Relaxed surfaces of Ti2PbN (P63/mmc)

Miller indices refer to the conventional cell with roughly a = 3.2 Å, c = 13.5 Å. A slab's termination, or an adsorbate's site, needn't be the most stable one. Unless it was free, the lattice is the bulk crystal's, which may come from another functional.

A (0001) slab (2 N, 2 Pb and 4 Ti atoms), relaxed in r2SCAN with the first 5 atoms held:
8
Lattice="3.2203 0 0 -1.6102 2.7889 0 0 0 25.8494" pbc="T T F"
Ti 1.61 0.93 6.082
N 0 0 7.063
Ti 0 1.859 8.088
Pb 1.61 0.93 10.479
Ti 0 1.859 12.87
N 0 0 13.884
Ti 1.61 0.93 14.897
Pb 0 1.859 17.475

A (0001) slab with Cl added as an adsorbate (1 Cl, 6 N, 6 Pb and 12 Ti atoms), relaxed in r2SCAN with the first 15 atoms held:
25
Lattice="0 5.5777 0 -4.8305 2.7889 0 0 0 25.8494" pbc="T T F"
Pb -3.22 1.859 5.887
Pb 0 1.859 5.887
Pb -1.61 4.648 5.887
Ti -1.61 0.93 8.462
Ti -3.22 3.718 8.462
Ti 0 3.718 8.462
N 0 0 9.485
N -1.61 2.789 9.485
N -3.22 5.578 9.485
Ti -3.22 1.859 10.479
Ti 0 1.859 10.479
Ti -1.61 4.648 10.479
Pb -1.61 0.93 12.87
Pb -3.22 3.718 12.87
Pb 0 3.718 12.87
Ti -3.22 1.859 15.227
Ti 0 1.859 15.278
Ti -1.61 4.648 15.293
N -1.645 2.77 16.284
N -3.219 5.618 16.284
N -4.797 8.346 16.284
Ti -1.583 0.929 17.246
Ti -3.233 3.743 17.246
Ti -0.014 3.695 17.246
Cl -3.22 1.859 18.982

A (0001) slab with Cl added as an adsorbate (1 Cl, 6 N, 6 Pb and 12 Ti atoms), relaxed in r2SCAN with the first 15 atoms held:
25
Lattice="0 5.5777 0 -4.8305 2.7889 0 0 0 25.8494" pbc="T T F"
Pb -3.22 1.859 5.887
Pb 0 1.859 5.887
Pb -1.61 4.648 5.887
Ti -1.61 0.93 8.462
Ti -3.22 3.718 8.462
Ti 0 3.718 8.462
N 0 0 9.485
N -1.61 2.789 9.485
N -3.22 5.578 9.485
Ti -3.22 1.859 10.479
Ti 0 1.859 10.479
Ti -1.61 4.648 10.479
Pb -1.61 0.93 12.87
Pb -3.22 3.718 12.87
Pb 0 3.718 12.87
Ti -3.199 1.847 15.269
Ti -1.633 4.634 15.266
Ti -4.829 4.675 15.266
N -0.002 0.001 16.181
N -1.609 2.788 16.306
N -3.219 5.577 16.306
Ti -1.551 0.895 17.239
Ti -3.279 3.684 17.239
Ti 0 3.786 17.239
Cl 0 0 19.061
